Relaxed structures from a DFT study of these cases:
- a Ga vacancy with added H near the interface of amorphous HfO2 on amorphous InGa3Zn2O8
- a Ga vacancy near the interface of amorphous HfO2 on amorphous InGa3Zn2O8

They can include metastable forms and reference structures, such as a clean host or a free molecule. Learned potentials proposed many of the starting structures, and made any amorphous part.

A periodic cell (Ga29Hf40In10O160Zn20, charge -2, net moment 1 μB), relaxed in r2SCAN:
259
Lattice="11 0 0 0 11 0 0 0 25.96" pbc="T T T"
O 6.348 8.435 0.081
O 1.242 1.286 0.235
Ga 1.868 9.268 0.465
Ga 0.834 4.411 0.625
O 4.5 5.812 0.583
O 4.298 10.983 0.629
O 0.628 7.918 0.751
O 3.528 8.448 0.843
In 9.291 2.512 0.941
Zn 4.69 1.92 0.996
O 10.366 5.67 0.963
O 7.79 10.053 1.432
O 1.969 5.445 1.745
In 9.888 9.838 1.72
O 7.15 5.761 1.803
Zn 7.099 0.805 1.895
Zn 7.108 7.953 1.853
O 1.137 10.244 1.865
O 10.179 0.969 2.144
Ga 1.198 1.283 2.065
O 6.23 2.498 2.058
Ga 4.485 9.731 2.065
O 0.709 3.234 2.24
Ga 0.633 6.702 2.228
O 9.077 7.689 2.199
O 3.148 1.966 2.288
In 3.612 6.696 2.341
Ga 8.94 5.623 2.505
O 8.921 3.729 2.573
Zn 6.097 4.312 2.732
Zn 2.773 3.785 2.753
O 5.256 8.028 2.837
O 1.845 7.742 3.11
O 5.673 10.929 3.064
O 4.318 4.905 3.413
O 3.333 10.045 3.484
O 10.664 5.814 3.553
Ga 1.538 9.512 3.626
Zn 3.978 0.899 3.686
O 10.369 9.583 3.83
Ga 0.244 4.09 3.883
O 1.226 0.817 4.029
O 8.147 0.909 4.011
Zn 8.138 2.856 4.102
O 8.25 6.017 4.284
In 10.162 0.676 4.409
In 9.15 7.902 4.402
Ga 6.901 10.617 4.416
O 7.21 8.825 4.468
O 1.98 4.164 4.599
Ga 5.495 7.914 4.699
O 6.581 3.769 4.767
O 10.181 2.949 4.952
O 3.581 6.957 4.955
Ga 3.482 5.129 5.151
O 1.562 9.263 5.491
O 3.993 1.346 5.582
Ga 7.26 5.272 5.612
O 6.061 6.613 5.856
In 1.85 1.028 5.996
Zn 5.245 2.851 6.037
O 6.37 0.087 6.055
Ga 2.893 8.202 6.128
O 4.68 8.925 6.216
O 9.76 7.884 6.361
O 10.711 0.248 6.511
O 4.209 4.445 6.69
Zn 0.049 9.251 6.728
Ga 4.613 10.798 6.721
Ga 10.581 3.372 6.768
O 10.833 5.153 6.928
O 1.225 2.595 7.165
O 8.175 5.065 7.207
O 6.542 2.457 7.347
O 2.818 10.753 7.311
Ga 9.342 6.497 7.525
Zn 5.883 7.649 7.457
O 2.222 7.579 7.716
Ga 7.012 0.679 7.751
O 9.408 2.399 7.789
Zn 1.113 5.935 8.073
O 8.426 10.463 8.096
Ga 9.941 0.628 8.244
O 7.645 7.536 8.364
O 5.377 10.988 8.395
Ga 4.384 4.723 8.589
In 7.79 3.53 8.725
O 0.447 9.726 8.668
O 4.731 6.747 8.758
Zn 1.953 2.472 8.872
O 10.532 6.806 8.893
Ga 2.259 10.237 8.964
O 3.826 2.985 9.085
Zn 5.28 1.788 9.347
Ga 7.974 9.125 9.314
O 6.098 4.621 9.418
O 2.586 5.532 9.418
Ga 3.079 7.446 9.427
O 7.237 1.528 9.528
O 3.606 9.226 9.702
Ga 10.959 8.315 9.808
O 2.01 0.722 9.974
O 9.94 0.791 10.082
In 6.435 6.628 10.14
O 6.446 8.95 10.301
O 1.418 3.106 10.613
O 1.544 7.874 10.648
O 9.3 8.699 10.569
O 8.818 3.297 10.7
Ga 4.995 10.04 10.735
O 4.845 0.858 10.995
Ga 8.321 1.394 10.988
Ga 2 4.879 11.097
O 8.16 6.074 11.149
Zn 0.514 0.314 11.152
In 3.212 2.024 11.393
O 0.289 5.262 11.59
In 10.62 3.255 11.754
O 3.56 4.097 11.755
O 5.112 6.752 11.794
Ga 8.959 7.48 11.992
Zn 7.991 4.392 12.173
O 0.263 9.729 12.192
O 8.009 0.021 12.282
O 7.346 2.085 12.541
Ga 4.784 5.15 12.539
Ga 1.167 8.139 12.536
O 4.771 9.573 12.509
O 10.723 1.366 12.691
O 2.19 6.484 12.943
O 2.564 0.877 12.993
O 6.306 4.263 13.028
O 10.501 7.29 13.033
Zn 5.873 8.121 13.103
Zn 9.771 10.512 13.11
O 7.777 7.874 13.341
O 1.158 3.592 13.447
O 9.497 4.344 13.539
Zn 3.438 10.218 13.648
Hf 0.357 5.465 13.704
Hf 7.098 0.842 14.136
Hf 1.209 1.745 14.197
O 2.045 8.681 14.191
O 4.33 5.251 14.415
O 5.346 2.048 14.728
Zn 8.44 6.812 14.794
Hf 3.19 6.958 14.752
O 8.675 10.685 14.774
O 4.974 7.964 14.907
Hf 5.793 4.015 15.018
O 0.416 0.022 15.253
O 8.033 2.202 15.347
O 1.657 5.674 15.336
O 10.62 2.405 15.392
O 5.904 10.634 15.362
O 7.376 5.164 15.481
O 10.112 5.866 15.488
O 2.6 2.298 15.642
O 3.194 10.563 15.562
Hf 9.233 3.959 15.697
Hf 9.644 0.819 16.099
Hf 4.433 0.986 16.197
Hf 1.446 9.529 16.163
O 7.777 7.769 16.326
Hf 6.054 8.879 16.487
O 2.606 7.693 16.633
O 10.891 8.099 16.688
O 5.464 4.001 17.01
Hf 0.675 6.233 17.023
O 0.018 4.084 17.058
Hf 1.832 3.073 17.315
O 10.065 10.386 17.527
O 5.882 1.225 17.635
O 8.47 4.344 17.566
O 5.35 7.204 17.562
Hf 6.84 5.708 17.743
Hf 9.085 8.511 17.775
O 9.371 1.841 17.898
O 7.444 9.756 17.888
O 2.118 10.106 17.91
O 3.482 1.967 17.992
O 2.229 4.939 18.021
O 4.87 9.742 17.986
O 0.942 1.728 18.501
Hf 3.585 8.12 18.455
O 8.184 6.872 18.738
Hf 5.309 2.909 18.795
Hf 9.974 3.661 18.847
O 10.701 5.791 18.847
O 1.586 7.563 19.01
Hf 10.04 0.441 19.249
Hf 6.38 10.978 19.258
Hf 2.648 0.486 19.362
O 6.038 4.863 19.364
O 10.081 8.458 19.556
O 6.91 2.131 19.806
O 3.776 6.551 19.753
Hf 1.724 5.671 19.925
O 4.614 0.927 20.023
O 3.181 9.472 20.121
O 0.703 3.888 20.193
O 8.776 4.535 20.184
O 0.737 10.822 20.205
O 8.344 10.815 20.154
O 4.213 3.467 20.423
Hf 9.425 6.487 20.431
O 9.782 2.122 20.476
Hf 0.916 8.793 20.561
O 6.132 9.745 20.976
O 2.332 1.677 21.087
Hf 4.712 5.345 21.191
Hf 7.634 3.259 21.325
O 0.358 6.779 21.255
O 8.062 7.681 21.343
Hf 0.507 2.325 21.498
O 2.588 5.528 21.735
Hf 8.102 9.615 21.846
Hf 4.332 9.029 21.866
O 10.281 9.46 21.935
Hf 4.194 2.023 21.98
O 6.615 4.885 21.955
O 5.308 7.176 22.055
O 2.247 8.39 22.15
O 9.089 5.623 22.432
O 6.2 2.12 22.478
O 4.143 10.954 22.48
O 4.236 4.013 22.899
O 8.595 2.848 23.048
O 0.376 3.523 23.045
Hf 7.271 6.629 22.961
Hf 1.578 6.69 23.096
O 0.436 0.925 23.186
O 8.709 10.73 23.51
O 7.311 8.639 23.576
Hf 10.71 10.115 23.75
O 3.205 1.736 23.932
O 0.258 8.136 23.943
Hf 9.632 4.41 23.977
O 4.346 8.957 23.977
O 3.15 6.422 24.314
Hf 6.997 2.156 24.404
O 0.23 5.734 24.434
O 5.876 5.937 24.455
Hf 3.887 10.864 24.532
O 6.05 0.264 24.593
Hf 1.326 2.22 24.564
Hf 4.095 4.533 24.808
O 8.521 6.308 24.771
O 1.921 10.11 24.811
Hf 7.535 10 25.207
Hf 4.735 7.473 25.289
O 5.366 2.997 25.352
O 8.088 3.745 25.35
Hf 10.218 7.238 25.411
O 10.674 3.295 25.535
O 2.3 3.87 25.464
O 9.637 9.366 25.529
O 8.106 1.111 25.827
Zn 7.09 5.329 25.916

A periodic cell (Ga29Hf40In10O160Zn20, charge +2, net moment 1 μB), relaxed in r2SCAN:
259
Lattice="11 0 0 0 11 0 0 0 25.96" pbc="T T T"
Ga 0.888 4.866 0.206
O 0.617 1.332 0.341
Ga 1.831 9.354 0.531
O 4.298 0.006 0.653
O 4.521 5.751 0.716
O 0.638 7.98 0.759
O 10.272 5.831 0.941
O 3.476 8.474 0.898
Zn 4.766 1.908 0.99
In 9.717 2.47 1.064
O 7.674 9.984 1.327
Zn 7.264 0.873 1.718
O 1.832 5.521 1.702
O 7.187 5.883 1.671
Zn 7.1 7.979 1.766
In 9.774 9.871 1.802
O 1.015 10.367 1.888
Ga 1.379 1.312 2.094
O 6.222 2.639 2.129
Zn 5.715 4.598 2.066
Ga 4.51 9.788 2.081
O 3.14 2.034 2.156
O 0.569 3.052 2.348
Ga 0.487 6.788 2.274
O 9.085 7.817 2.261
In 3.447 6.799 2.443
O 9.314 0.898 2.45
Ga 8.893 5.601 2.489
O 8.886 3.725 2.557
Zn 2.62 3.848 2.672
O 5.239 8.089 2.822
O 5.74 0.085 2.994
O 1.664 7.881 3.174
O 4.232 4.921 3.349
O 3.317 10.151 3.441
Zn 7.545 2.854 3.621
O 10.559 5.801 3.556
Zn 3.979 0.996 3.684
Ga 1.462 9.701 3.694
Ga 0.144 4.071 3.869
O 10.306 9.676 3.945
O 1.159 0.78 4.024
O 8.104 6.111 4.192
In 9.054 7.979 4.412
In 10.065 0.816 4.464
O 1.882 4.252 4.54
Ga 6.719 10.677 4.47
Ga 5.458 7.912 4.665
O 7.098 8.914 4.66
O 3.446 6.934 4.825
O 7.996 1.003 4.92
O 10.246 2.944 5.019
O 6.584 3.568 5.089
Ga 3.421 5.09 5.101
O 3.642 1.896 5.289
Ga 7.175 5.232 5.455
O 1.629 9.456 5.58
O 5.851 6.462 5.689
O 5.892 0.233 6.023
In 1.848 1.203 6.03
Ga 2.748 8.112 6.027
Zn 5.029 2.889 6.076
O 4.555 8.75 6.272
O 9.667 7.968 6.375
O 10.751 0.31 6.505
Zn 10.997 9.321 6.638
Ga 7.473 1.117 6.759
Ga 10.411 3.394 6.786
O 4.022 4.513 6.751
O 7.972 5.206 7.132
O 10.569 5.168 7.09
Ga 4.729 10.398 7.134
O 0.924 2.521 7.428
Zn 5.616 7.304 7.357
O 3.054 0.099 7.479
Ga 9.166 6.603 7.527
O 6.25 2.301 7.551
O 9.018 2.326 7.563
O 2.005 7.559 7.617
O 8.291 10.775 7.825
Ga 9.944 0.633 8.188
Zn 0.835 6.03 8.158
O 7.379 7.544 8.255
In 7.548 3.706 8.503
Ga 4.068 4.702 8.616
O 5.759 10.165 8.634
O 0.372 9.972 8.699
O 4.478 6.795 8.83
Ga 7.477 9.339 8.783
O 10.28 7.042 8.945
Ga 2.179 10.481 8.969
Zn 1.614 2.668 9.149
Zn 5.392 1.784 9.162
O 3.63 2.914 9.179
O 5.846 4.682 9.304
Ga 2.818 7.52 9.318
O 2.357 5.468 9.372
O 9.318 4.546 9.732
O 3.383 9.29 9.681
Ga 10.689 8.59 9.851
O 9.87 1.023 10.044
O 1.891 0.888 10.131
In 6.249 6.61 10.068
O 8.928 9.261 10.079
O 7.187 2.411 10.17
O 1.336 7.814 10.486
O 6.5 8.697 10.509
O 4.967 0.739 10.649
Ga 4.964 9.89 10.563
O 0.721 3.467 10.756
O 9.169 5.286 10.793
Ga 8.263 1.137 10.947
Zn 0.371 0.259 11.125
Ga 1.89 4.838 11.076
In 3.446 1.96 11.246
O 7.83 5.388 11.211
O 3.412 3.995 11.685
Ga 7.965 9.097 11.653
Zn 7.178 3.559 11.84
O 10.95 9.454 11.824
O 5.171 6.548 11.855
O 7.638 10.858 12.155
In 10.46 2.914 12.388
O 1.564 5.992 12.431
Ga 1.055 7.913 12.355
O 4.805 9.485 12.359
O 8.447 2.188 12.504
Ga 4.633 5.001 12.567
O 0.175 1.048 12.907
O 3.066 0.943 12.958
O 5.84 3.748 13.113
Zn 5.803 7.995 13.08
O 7.766 8.014 13.053
O 10.666 7.301 13.483
Zn 10.35 10.225 13.491
O 9.584 4.388 13.609
O 2.349 8.401 13.644
Zn 3.561 10.118 13.583
O 1.117 3.419 13.73
Hf 0.329 5.383 13.973
Hf 7.419 0.83 14.132
Hf 1.772 1.544 14.326
O 4.125 5.338 14.336
Zn 9.022 7.514 14.464
O 8.9 10.66 14.739
Hf 3.283 7.117 14.843
O 5.093 7.962 14.898
O 5.822 1.903 14.976
O 0.492 10.621 15.004
Hf 5.172 3.791 15.201
O 6.178 10.518 15.223
O 8.627 2.151 15.259
O 1.705 5.85 15.353
O 3.048 10.773 15.399
O 3.277 2.635 15.537
O 6.954 4.934 15.536
Hf 8.769 4.187 15.613
O 10.028 5.824 15.634
Hf 9.997 0.834 16.124
O 0.753 1.789 16.081
O 8.07 7.925 16.068
Hf 4.705 0.678 16.306
Hf 6.263 8.82 16.413
Hf 1.363 9.516 16.452
O 2.771 7.949 16.596
O 10.975 7.991 16.764
O 0.037 3.976 16.999
Hf 0.582 6.035 17.058
O 5.256 4.007 17.188
Hf 1.942 2.963 17.276
O 10.364 10.338 17.485
O 8.432 4.284 17.586
O 5.505 7.248 17.574
O 4.859 9.862 17.559
O 6.075 1.226 17.701
Hf 6.774 5.585 17.814
Hf 9.148 8.452 17.79
O 3.557 1.776 17.946
O 9.539 1.75 17.889
O 7.526 9.697 17.94
O 2.183 4.885 17.992
O 2.188 10.183 18.029
Hf 3.705 8.171 18.481
O 8.223 6.832 18.638
O 1.1 1.838 18.754
Hf 10.071 3.614 18.831
Hf 5.326 2.827 18.891
O 10.742 5.772 18.878
O 1.718 7.62 19.054
Hf 6.599 0.054 19.338
Hf 10.219 0.431 19.291
Hf 2.775 0.531 19.472
O 6.123 4.766 19.468
O 3.873 6.472 19.648
O 10.132 8.441 19.572
O 7.031 2.119 19.855
Hf 1.813 5.693 19.92
O 4.752 0.981 20.059
O 8.845 4.508 20.149
O 3.528 9.492 20.072
O 8.503 10.828 20.154
O 0.732 3.978 20.295
O 0.873 10.775 20.269
Hf 9.464 6.454 20.441
O 9.915 2.1 20.457
O 4.202 3.461 20.459
Hf 0.917 8.769 20.605
O 6.259 9.805 20.974
O 2.425 1.654 21.207
Hf 4.757 5.348 21.195
Hf 7.697 3.304 21.348
O 0.407 6.78 21.279
O 8.111 7.681 21.322
Hf 0.611 2.382 21.523
O 2.684 5.614 21.735
Hf 4.467 9.076 21.894
Hf 8.196 9.624 21.853
O 6.651 4.911 21.997
O 5.351 7.202 22.006
O 10.333 9.476 21.969
Hf 4.264 2.061 22.081
O 2.35 8.438 22.102
O 9.137 5.625 22.389
O 6.278 2.175 22.52
O 4.269 10.994 22.536
O 4.269 4.018 22.921
Hf 7.275 6.672 22.938
O 8.744 2.83 22.995
O 0.506 3.534 23.128
Hf 1.673 6.773 23.095
O 0.462 0.976 23.215
O 7.278 8.703 23.504
O 8.737 10.77 23.514
Hf 10.738 10.192 23.788
Hf 9.67 4.43 23.924
O 3.206 1.744 24.048
O 0.361 8.218 23.959
O 4.312 8.939 24.022
Hf 7.13 2.208 24.432
O 3.146 6.381 24.393
O 0.35 5.811 24.517
O 5.837 5.979 24.46
Hf 3.938 10.876 24.566
O 6.089 0.317 24.675
Hf 1.284 2.215 24.657
O 8.568 6.472 24.665
Hf 4.164 4.5 24.823
O 1.921 10.297 24.926
O 8.082 3.894 25.148
Hf 7.527 9.992 25.161
O 5.447 3.016 25.407
Hf 10.224 7.378 25.402
Hf 4.678 7.471 25.361
O 10.71 3.512 25.524
O 2.354 3.846 25.493
O 9.65 9.426 25.537
Zn 7.227 5.48 25.789
O 8.223 1.241 25.879
O 6.343 8.389 25.937

A periodic cell (Ga29Hf40In10O160Zn20, charge +2, net moment 1 μB), relaxed in r2SCAN:
259
Lattice="11 0 0 0 11 0 0 0 25.96" pbc="T T T"
Ga 0.895 4.858 0.207
O 0.634 1.336 0.35
Ga 1.839 9.357 0.534
O 4.304 0.003 0.656
O 4.535 5.747 0.721
O 0.619 8.007 0.782
O 10.29 5.833 0.945
O 3.481 8.469 0.898
Zn 4.781 1.904 0.992
In 9.736 2.461 1.07
O 7.695 9.975 1.325
Zn 7.284 0.866 1.719
O 1.849 5.519 1.699
O 7.202 5.878 1.69
Zn 7.109 7.977 1.768
In 9.793 9.853 1.807
O 1.039 10.371 1.901
Ga 1.401 1.312 2.1
O 6.234 2.637 2.136
Zn 5.728 4.593 2.067
Ga 4.519 9.785 2.083
O 3.161 2.035 2.164
Ga 0.511 6.786 2.276
O 9.079 7.802 2.289
O 0.593 3.052 2.36
In 3.467 6.79 2.443
O 9.334 0.887 2.453
Ga 8.911 5.603 2.51
O 8.907 3.724 2.557
Zn 2.639 3.848 2.687
O 5.25 8.085 2.822
O 5.763 0.078 2.99
O 1.694 7.876 3.177
O 4.251 4.914 3.361
O 3.341 10.153 3.455
Zn 7.56 2.866 3.619
O 10.589 5.8 3.559
Zn 4.011 0.999 3.688
Ga 1.486 9.697 3.7
Ga 0.169 4.072 3.879
O 1.179 0.781 4.034
O 10.321 9.669 3.953
O 8.156 6.077 4.248
In 9.063 7.973 4.432
In 10.085 0.815 4.469
Ga 6.738 10.671 4.472
O 1.905 4.257 4.563
Ga 5.467 7.899 4.664
O 7.105 8.906 4.671
O 3.474 6.927 4.839
O 8.018 0.995 4.925
O 10.262 2.95 5.029
O 6.634 3.551 5.12
Ga 3.458 5.08 5.124
O 3.67 1.916 5.284
Ga 7.211 5.213 5.512
O 1.637 9.44 5.583
O 5.874 6.443 5.678
O 5.899 0.244 6.013
In 1.871 1.233 6.025
Ga 2.755 8.099 6.033
Zn 5.06 2.885 6.096
O 4.568 8.742 6.288
O 9.682 7.966 6.393
O 10.773 0.33 6.518
Zn 0.003 9.334 6.638
Ga 7.484 1.137 6.753
Ga 10.434 3.394 6.798
O 4.073 4.513 6.783
Ga 4.732 10.403 7.118
O 7.926 5.223 7.246
O 10.527 5.159 7.163
Zn 5.627 7.291 7.338
O 0.974 2.562 7.41
O 3.055 0.101 7.469
O 6.276 2.316 7.567
O 9.049 2.338 7.592
Ga 9.149 6.629 7.563
O 2.011 7.541 7.619
O 8.308 10.788 7.81
Ga 9.957 0.631 8.205
Zn 0.833 6.029 8.175
O 7.362 7.611 8.234
In 7.598 3.663 8.595
O 5.767 10.298 8.639
Ga 4.122 4.674 8.661
O 0.371 9.975 8.698
O 4.491 6.745 8.805
Ga 7.458 9.393 8.785
O 10.281 7.052 8.969
Ga 2.184 10.472 8.959
Zn 5.443 1.593 9.133
Zn 1.651 2.689 9.138
O 3.673 2.893 9.189
Ga 2.822 7.492 9.318
O 2.375 5.474 9.391
O 5.908 4.654 9.47
O 3.414 9.269 9.629
Ga 10.68 8.614 9.867
O 1.906 0.893 10.112
O 9.887 1.024 10.067
O 7.172 2.213 10.125
In 6.229 6.642 10.058
O 8.908 9.303 10.09
O 1.346 7.849 10.487
O 6.466 8.727 10.496
O 8.658 4.247 10.634
Ga 4.924 9.876 10.62
O 4.953 0.71 10.72
O 0.657 3.534 10.666
O 9.219 5.537 10.903
Ga 8.275 1.016 10.976
O 8.325 6.452 11.019
Zn 0.409 0.288 11.145
Ga 1.861 4.845 11.088
In 3.459 1.967 11.241
Zn 7.102 3.42 11.744
O 3.382 3.993 11.697
Ga 7.951 9.034 11.658
O 5.155 6.571 11.842
O 10.951 9.479 11.822
In 10.332 2.967 12.249
O 7.619 10.775 12.191
O 1.562 6.022 12.431
Ga 1.04 7.929 12.357
O 4.718 9.442 12.39
O 8.373 2.095 12.537
Ga 4.63 5.012 12.536
O 2.986 0.939 12.941
O 0.095 1.125 12.881
O 5.869 3.784 13.061
Zn 5.755 7.991 13.115
O 7.707 7.998 13.093
O 10.61 7.298 13.433
Zn 10.335 10.275 13.476
O 1.068 3.474 13.602
O 9.536 4.385 13.589
Zn 3.498 10.136 13.607
O 2.288 8.413 13.692
Hf 0.28 5.397 13.945
Hf 7.41 0.823 14.135
Hf 1.711 1.672 14.262
O 4.125 5.337 14.308
Zn 9.007 7.513 14.477
Hf 3.253 7.098 14.838
O 8.891 10.65 14.75
O 5.776 1.891 14.939
O 5.062 7.944 14.929
O 0.487 10.643 14.984
Hf 5.162 3.792 15.182
O 6.165 10.5 15.234
O 8.598 2.143 15.274
O 1.678 5.823 15.325
O 3.06 10.732 15.432
O 3.218 2.699 15.488
O 6.939 4.932 15.523
Hf 8.748 4.18 15.595
O 10.015 5.817 15.623
O 0.728 1.83 16.032
Hf 9.992 0.833 16.114
O 8.055 7.901 16.079
Hf 4.705 0.647 16.302
Hf 6.256 8.806 16.422
Hf 1.375 9.521 16.415
O 2.749 7.912 16.601
O 10.969 7.993 16.738
O 0.037 3.984 17.002
Hf 0.584 6.04 17.048
O 5.243 3.997 17.165
Hf 1.936 2.971 17.254
O 10.365 10.338 17.473
O 8.426 4.283 17.574
O 5.498 7.242 17.587
O 4.866 9.857 17.585
O 6.08 1.222 17.688
Hf 6.774 5.586 17.807
Hf 9.154 8.449 17.784
O 3.555 1.771 17.91
O 9.538 1.751 17.883
O 7.531 9.693 17.934
O 2.185 4.889 17.981
O 2.183 10.157 18.019
Hf 3.691 8.164 18.48
O 8.222 6.829 18.637
O 1.104 1.819 18.723
Hf 10.064 3.614 18.821
Hf 5.32 2.819 18.873
O 10.739 5.772 18.87
O 1.708 7.608 19.053
Hf 6.591 0.044 19.325
Hf 10.212 0.425 19.281
Hf 2.763 0.528 19.447
O 6.114 4.76 19.451
O 3.865 6.468 19.649
O 10.131 8.44 19.567
O 7.021 2.113 19.849
Hf 1.807 5.684 19.915
O 4.74 0.973 20.038
O 8.842 4.505 20.147
O 3.505 9.483 20.074
O 8.497 10.823 20.149
O 0.731 3.965 20.281
O 0.866 10.773 20.26
O 9.915 2.095 20.448
O 4.202 3.453 20.449
Hf 9.463 6.451 20.436
Hf 0.923 8.766 20.6
O 6.252 9.797 20.965
O 2.421 1.647 21.194
Hf 4.755 5.342 21.187
Hf 7.693 3.294 21.341
O 0.406 6.774 21.276
O 8.109 7.677 21.32
Hf 0.608 2.373 21.518
O 2.681 5.601 21.731
Hf 8.192 9.619 21.847
Hf 4.463 9.07 21.889
O 6.652 4.907 21.985
O 5.347 7.194 22.006
O 10.332 9.466 21.967
Hf 4.262 2.053 22.069
O 2.349 8.431 22.104
O 9.137 5.624 22.391
O 6.277 2.169 22.518
O 4.273 10.989 22.532
O 4.272 4.01 22.916
Hf 7.274 6.667 22.937
O 8.746 2.823 22.987
O 0.508 3.526 23.123
Hf 1.677 6.764 23.091
O 0.463 0.969 23.215
O 7.272 8.699 23.5
O 8.736 10.763 23.511
Hf 10.737 10.184 23.782
Hf 9.673 4.422 23.916
O 3.209 1.74 24.04
O 0.375 8.214 23.963
O 4.315 8.936 24.021
Hf 7.136 2.204 24.428
O 3.151 6.375 24.393
O 0.355 5.804 24.515
O 5.843 5.973 24.464
Hf 3.947 10.874 24.564
O 6.096 0.312 24.679
Hf 1.29 2.208 24.655
O 8.569 6.484 24.669
Hf 4.171 4.494 24.816
O 1.93 10.299 24.93
O 8.076 3.903 25.13
Hf 7.533 9.982 25.158
O 5.452 3.01 25.408
Hf 10.234 7.37 25.399
Hf 4.681 7.467 25.358
O 10.712 3.508 25.524
O 2.359 3.841 25.488
O 9.652 9.42 25.531
Zn 7.239 5.487 25.8
O 8.231 1.248 25.882
O 6.346 8.385 25.941
